Relaxed point defects in TbNi4B (P6/mmm)

Each is one defect in a periodic cell, named by the atoms that it adds and removes. Nearby atoms may have rearranged, and its site needn't be the most stable one. Unless it was free, the lattice is the bulk crystal's, which may come from another functional.

One interstitial C atom (B12CNi48Tb12), relaxed in r2SCAN with the lattice free:
73
Lattice="-0.0424 -8.5881 -0.0008 7.4588 -4.2572 0.0007 -0.0017 -0.001 13.7451" pbc="T T T"
C 6.168 -10.711 0.034
Ni 2.494 -10.016 0.035
Tb 4.872 -8.464 0.035
Ni 7.404 -7.181 0.036
Ni 2.385 -7.149 0.035
Ni 4.976 -5.653 0.035
Ni 0.198 -5.595 0.036
Tb 2.46 -4.289 0.035
Ni 4.723 -2.982 0.036
Tb 0.05 -0.113 0.035
Ni 6.169 -10.711 1.949
Ni 2.44 -8.582 2.049
Ni 3.705 -6.442 2.031
Ni 6.19 -6.417 2.05
Ni 1.217 -2.134 2.031
Ni 1.24 -6.429 2.091
Ni -0.004 -4.275 2.091
Ni 4.925 -4.302 2.092
Ni 3.682 -2.147 2.092
B 4.936 -11.423 3.458
B 7.4 -10 3.458
Tb 4.934 -8.571 3.478
B 2.473 -7.155 3.489
B 7.443 -7.102 3.49
B 4.937 -5.732 3.49
Tb 2.461 -4.288 3.496
Tb 7.447 -4.263 3.478
B 2.449 -1.422 3.49
Ni 6.169 -10.711 4.901
Ni 2.439 -8.583 4.912
Ni 7.422 -8.561 4.888
Ni 1.198 -6.444 4.887
Ni 3.699 -6.434 4.928
Ni 6.19 -6.417 4.912
Ni 4.958 -4.273 4.888
Ni 1.222 -2.143 4.928
Ni 3.722 -2.133 4.888
Ni 2.465 -10.016 6.907
Ni 7.429 -9.984 6.908
Tb 4.929 -8.565 6.908
Ni 7.418 -7.156 6.908
Ni 2.413 -7.149 6.907
Ni 4.961 -5.678 6.908
Tb 2.46 -4.289 6.908
Tb 7.45 -4.27 6.908
Ni 4.951 -2.851 6.908
Ni 6.168 -10.711 8.914
Ni 2.439 -8.583 8.903
Ni 7.421 -8.561 8.928
Ni 1.198 -6.445 8.927
Ni 3.698 -6.434 8.888
Ni 6.189 -6.417 8.904
Ni 4.958 -4.273 8.928
Ni 1.222 -2.144 8.888
Ni 3.723 -2.133 8.928
Tb 4.933 -8.572 10.338
B 2.472 -7.155 10.326
B 7.442 -7.103 10.327
B 4.936 -5.732 10.326
Tb 2.46 -4.289 10.32
Tb 7.446 -4.263 10.338
B 2.448 -1.423 10.326
B 4.937 -11.423 10.357
B 7.4 -10 10.358
Ni 1.239 -6.43 11.724
Ni -0.005 -4.276 11.724
Ni 4.924 -4.302 11.724
Ni 3.68 -2.148 11.724
Ni 2.438 -8.583 11.766
Ni 3.703 -6.443 11.785
Ni 6.189 -6.418 11.766
Ni 1.216 -2.135 11.785
Ni 6.168 -10.712 11.865
